Relaxed surfaces of ZnCdSn2In4As8 (C2)

Miller indices refer to the conventional cell with roughly a = 13.6 Å, b = 6.1 Å, c = 12.2 Å, beta = 116.6°. A slab's termination, or an adsorbate's site, needn't be the most stable one. Unless it was free, the lattice is the bulk crystal's, which may come from another functional.

A (11-2) slab (24 As, 3 Cd, 12 In, 6 Sn and 3 Zn atoms), relaxed in r2SCAN+rVV10 with the first 16 atoms held:
48
Lattice="7.3653 0 0 -2.4917 13.906 0 0 0 25.1912" pbc="T T F"
In 1.223 3.511 11.541
As 6.107 4.36 11.53
In -1.242 6.986 11.539
As 3.604 7.77 11.451
As 1.222 0.883 11.606
In 3.654 10.4 11.588
In 1.188 13.877 11.589
As 1.155 11.244 11.677
As 4.937 0.848 13.717
Cd 4.898 3.483 13.701
As 2.418 4.379 13.707
Sn 2.409 6.989 13.651
As -0.029 7.955 13.674
Zn -0.024 10.427 13.691
As 5.012 11.254 13.685
Sn -2.463 13.873 13.74
As 1.094 0.808 6.84
As 5.96 4.234 7.114
As 3.424 7.628 7.07
As 1.037 11.186 7.195
In 0.953 3.214 7.73
In 0.807 13.763 7.742
In 5.739 6.777 7.792
In 3.361 10.086 7.803
Cd 0.156 0.124 9.252
Zn 2.542 7.025 9.306
Sn 4.865 3.5 9.379
As 2.448 4.523 9.426
As 0.149 7.775 9.427
As 4.964 0.88 9.456
Sn -0.017 10.396 9.459
As 4.909 11.361 9.457
As 1.181 11.274 15.693
As 3.63 7.831 15.801
As 1.212 0.835 15.899
In 1.276 3.473 15.932
As 6.179 4.406 15.861
In -1.223 7.054 15.883
In 3.699 10.465 15.865
In 1.226 13.902 15.917
Zn 4.533 13.67 17.428
Sn 4.609 3.204 17.507
Sn -0.401 10.243 17.465
Cd 2.04 6.682 17.556
As 4.908 0.735 18.173
As -0.256 7.811 18.245
As 4.742 11.339 18.151
As 2.354 4.153 18.264

A (210) slab (40 As, 5 Cd, 20 In, 10 Sn and 5 Zn atoms), relaxed in r2SCAN+rVV10 with the first 16 atoms held:
80
Lattice="12.0544 0 0 6.0215 17.0192 0 0 0 23.1014" pbc="T T F"
As 1.433 0 11.445
In 9.073 2.107 11.548
As 7.491 8.504 11.549
In 15.098 10.618 11.548
In 2.978 2.137 11.576
As 7.511 4.221 11.587
As 1.577 4.367 11.557
Zn 3.011 6.381 11.558
Cd 9.038 6.371 11.569
As 13.652 8.41 11.56
In 9.003 10.646 11.578
As 13.596 12.773 11.563
Sn 8.972 14.884 11.561
Sn 15.125 14.888 11.565
As 13.576 16.99 11.591
As 7.435 12.762 11.657
As 13.479 17.009 6.946
As 13.437 4.255 7.05
As 13.444 12.669 7.033
As 7.234 12.803 6.966
As 1.227 0.066 7.125
As 7.421 4.161 7.119
As 7.217 8.438 7.078
As 13.395 8.641 7.13
Cd 8.54 10.657 7.675
In 14.698 14.81 7.745
Sn 8.708 2.022 7.811
Sn 2.59 2.102 7.813
In 8.638 6.397 7.797
In 2.62 6.472 7.796
Zn 14.608 10.677 7.787
In 8.533 14.873 7.751
As 4.457 10.663 9.326
In 12.142 12.727 9.311
In 6.081 12.765 9.329
Cd 12.172 16.933 9.323
As 4.567 2.066 9.446
In 12.103 4.246 9.384
In 6.017 4.259 9.403
Sn 5.991 8.546 9.37
Sn 12.118 8.564 9.396
As 10.531 10.633 9.424
As 10.537 14.854 9.433
As 16.682 14.995 9.447
Zn 6.104 16.983 9.361
As 10.694 2.003 9.454
As 10.621 6.403 9.453
As 4.493 6.395 9.586
As 4.496 6.37 13.525
As 10.542 2.115 13.73
Sn 5.985 4.208 13.746
Sn 12.126 4.184 13.744
As 10.62 6.335 13.691
In 5.997 8.519 13.729
In 12.12 8.482 13.737
As 10.618 10.658 13.692
As 4.636 10.775 13.66
As 16.681 14.807 13.697
As 10.541 14.883 13.673
In 0.088 0.012 13.771
In 6.085 0.002 13.839
As 4.446 2.093 13.775
Zn 6.091 12.812 13.752
Cd 12.191 12.812 13.827
Zn 2.56 2.077 15.331
In 2.635 6.289 15.325
In 8.624 6.344 15.335
Sn 8.614 10.694 15.296
Sn 14.739 10.684 15.338
In 14.679 14.887 15.391
In 8.547 14.974 15.361
Cd 8.532 2.088 15.461
As 13.419 4.122 16.001
As 7.197 4.3 16.045
As 13.487 8.531 16.049
As 7.369 8.554 16.035
As 7.266 12.747 15.972
As 1.337 0.121 16.082
As 13.474 12.698 16.216
As 13.311 16.923 16.171

A (20-1) slab (16 As, 2 Cd, 8 In, 4 Sn and 2 Zn atoms), relaxed in r2SCAN+rVV10 with the first 12 atoms held:
32
Lattice="6.0255 0 0 3.0128 10.8579 0 0 0 27.3743" pbc="T T F"
In 6.024 9.234 11.324
As 4.509 7.135 11.769
Cd 6.034 5.02 12.156
As 4.509 2.905 12.543
In 6.024 0.806 12.988
As 7.444 9.634 13.513
Sn 3.013 7.581 13.861
As 1.543 5.459 14.255
In 3.013 3.317 14.657
As 1.57 1.153 15.079
Zn 6.019 10.04 15.492
As 4.583 8.07 15.904
As 4.478 6.378 7.387
Sn 5.309 8.847 7.768
As 4.341 2.039 8.185
In 5.642 4.3 8.447
Zn 5.619 0.274 9.208
As 7.569 8.919 9.169
In 3.042 6.783 9.582
As 1.596 4.635 10.086
Sn 3.035 2.473 10.407
As 1.431 0.43 10.797
In 6.208 6.085 16.441
As 4.656 3.852 16.698
Sn 6.04 1.639 17.147
As 7.632 10.347 17.367
In 3.09 8.183 18.105
Cd 2.873 3.366 18.456
As 7.08 6.615 18.863
In 5.668 10.486 19.063
As 1.186 1.793 19.513
As 5.234 8.035 19.84

A (11-1) slab (16 As, 2 Cd, 8 In, 4 Sn and 2 Zn atoms), relaxed in r2SCAN+rVV10 with the first 12 atoms held:
32
Lattice="7.3653 0 0 -0.0269 11.2681 0 0 0 24.5127" pbc="T T F"
In 1.215 3.987 10.459
As 6.123 4.824 10.819
Zn -0.024 11.266 11.1
As 5.038 0.765 11.407
In 6.123 7.281 11.754
As 3.642 8.072 12.064
Sn 4.929 3.169 12.449
As 2.472 3.993 12.76
In 3.659 10.499 13.066
As 1.14 11.258 13.281
Cd 2.433 6.439 13.743
As 7.319 7.266 14.087
As 4.713 2.365 7.23
Sn 6.741 0.982 7.825
As 3.425 9.542 7.859
In 5.942 9.504 8.33
As 2.151 5.585 8.549
Cd 4.483 4.452 8.799
In 3.647 0.683 9.065
As 1.201 1.532 9.567
Sn 2.541 7.875 9.696
As 0.148 8.909 10.261
In 1.254 2.325 14.511
As 6.013 3.174 14.859
Sn 0.08 9.731 15.057
In 5.545 5.777 15.324
As 5.012 10.576 15.362
Zn 4.377 1.601 15.851
As 3.282 6.321 16.361
In 3.348 8.889 16.423
As 2.208 1.618 16.879
As 1.427 10.522 17.228
